Relaxed structures: Fd-3m LaRh2(111) on P63/mmc MoS2(0001)

1 cell of LaRh2(111) on 3 of MoS2(0001), with [1-10] along [1-100]; the film is strained by +1.9% and +1.9% in the plane and −1.6% along its normal. The learned potential PET-MAD placed the film on the substrate, for up to three pairs of terminations. DFT then relaxed up to 6 Å on each side of the interface, with the rest of the substrate held and the rest of the film rigid, and the same atoms of each slab alone.

The interface (6 La, 12 Mo, 12 Rh and 24 S atoms), relaxed in r2SCAN+rVV10:
54
Lattice="0 5.4989 0 -4.7622 -2.7494 0 0 0 50.4" pbc="T T F"
S -3.176 -1.832 7.448
S -1.589 0.918 7.448
S -0.001 3.667 7.448
Mo -1.59 -0.916 9.003
Mo -3.177 1.833 9.003
Mo -0.002 1.833 9.003
S -3.177 -1.831 10.559
S -1.589 0.918 10.559
S -0.002 3.668 10.559
S -1.587 -0.916 13.609
S -3.175 1.833 13.609
S 0 1.833 13.609
Mo -3.175 -1.833 15.165
Mo -1.587 0.916 15.165
Mo 0 3.666 15.165
S -1.587 -0.916 16.72
S -3.175 1.833 16.72
S 0 1.833 16.72
S -3.175 -1.833 19.81
S -1.587 0.916 19.81
S 0 3.666 19.81
Mo -1.587 -0.916 21.366
Mo -3.175 1.833 21.366
Mo 0 1.833 21.366
S -3.175 -1.833 22.921
S -1.587 0.916 22.921
S 0 3.666 22.921
S -1.587 -0.897 25.995
S -3.146 1.829 25.995
S -0.005 1.814 25.996
Mo -4.754 0.916 27.515
Mo -3.165 3.665 27.54
Mo -1.581 0.915 27.572
S -4.742 -0.864 29.138
S -3.218 1.815 29.137
S -1.539 4.545 29.139
Rh -1.578 0.914 30.579
La -3.169 3.661 31.359
Rh -3.178 0.916 32.857
Rh -0.78 2.32 32.858
Rh -0.765 5.042 32.864
La -3.156 -1.813 34.559
Rh -4.75 0.925 35.018
La -1.57 0.933 35.465
Rh -3.948 -0.44 37.175
Rh -3.953 2.308 37.173
Rh -1.571 3.682 37.176
La -1.577 0.933 38.815
Rh -3.163 -1.82 39.399
La -4.753 0.933 39.715
Rh -2.344 -0.423 41.477
Rh -0.006 0.932 41.481
Rh -2.35 2.283 41.478
La -4.739 0.941 42.879

The strained slab of Fd-3m LaRh2(111) alone (6 La and 12 Rh atoms), relaxed in r2SCAN+rVV10:
18
Lattice="0 5.4989 0 -4.7622 -2.7494 0 0 0 25.6" pbc="T T F"
Rh -1.704 0.708 6.736
La -2.93 -1.425 6.974
Rh -0.73 2.382 8.728
Rh -0.692 -0.375 8.852
Rh -3.148 1.037 8.851
La -3.147 -1.797 10.4
Rh -4.762 0.912 10.949
La -1.567 0.941 11.464
Rh -3.951 -0.439 13.118
Rh -3.956 2.309 13.115
Rh -1.574 3.683 13.119
La -1.58 0.934 14.758
Rh -3.165 -1.819 15.342
La -4.755 0.934 15.658
Rh -2.346 -0.422 17.419
Rh -0.009 0.933 17.424
Rh -2.353 2.284 17.421
La -4.742 0.942 18.821

The interface (6 La, 12 Mo, 12 Rh and 24 S atoms), relaxed in r2SCAN+rVV10:
54
Lattice="0 5.4989 0 -4.7622 -2.7494 0 0 0 50.4" pbc="T T F"
S -3.176 -1.832 7.15
S -1.589 0.918 7.15
S -0.001 3.667 7.15
Mo -1.59 -0.916 8.705
Mo -3.177 1.833 8.705
Mo -0.002 1.833 8.705
S -3.177 -1.831 10.261
S -1.589 0.918 10.261
S -0.002 3.668 10.261
S -1.587 -0.916 13.311
S -3.175 1.833 13.311
S 0 1.833 13.311
Mo -3.175 -1.833 14.867
Mo -1.587 0.916 14.867
Mo 0 3.666 14.867
S -1.587 -0.916 16.422
S -3.175 1.833 16.422
S 0 1.833 16.422
S -3.175 -1.833 19.512
S -1.587 0.916 19.512
S 0 3.666 19.512
Mo -1.587 -0.916 21.068
Mo -3.175 1.833 21.068
Mo 0 1.833 21.068
S -3.175 -1.833 22.623
S -1.587 0.916 22.623
S 0 3.666 22.623
S -1.587 -0.908 25.638
S -3.173 1.834 25.637
S -0.002 1.833 25.636
Mo -3.173 -1.83 27.189
Mo -1.586 0.922 27.199
Mo 0 3.666 27.191
S -4.739 -0.9 28.76
S -3.201 1.848 28.758
S -1.585 4.561 28.758
La -1.606 0.908 31.169
Rh -3.892 -0.314 32.672
Rh -3.861 2.425 32.694
Rh -1.466 3.811 32.666
La -1.448 1.107 34.355
Rh -3.044 -1.657 34.771
La -4.625 1.102 35.321
Rh -4.624 -1.646 36.938
Rh -2.244 -0.272 36.934
Rh -2.239 2.48 36.937
La -4.625 1.1 38.604
Rh -1.452 1.098 39.1
La -3.042 -1.649 39.648
Rh -0.663 -0.249 41.274
Rh -3.017 1.092 41.272
Rh -0.673 2.456 41.276
La -3.04 -1.649 43.015
Rh -4.626 1.099 43.275

The strained slab of Fd-3m LaRh2(111) alone (6 La and 12 Rh atoms), relaxed in r2SCAN+rVV10:
18
Lattice="0 5.4989 0 -4.7622 -2.7494 0 0 0 25.6" pbc="T T F"
La -2.167 1.127 6.78
Rh -4 -0.28 8.244
Rh -3.947 2.494 8.207
Rh -1.543 3.896 8.167
La -1.457 1.112 9.916
Rh -3.054 -1.651 10.326
La -4.641 1.102 10.892
Rh -4.632 -1.649 12.498
Rh -2.252 -0.274 12.494
Rh -2.247 2.477 12.497
La -4.633 1.098 14.164
Rh -1.461 1.096 14.66
La -3.05 -1.651 15.207
Rh -0.671 -0.251 16.834
Rh -3.025 1.09 16.832
Rh -0.681 2.454 16.836
La -3.048 -1.651 18.574
Rh -4.634 1.097 18.834
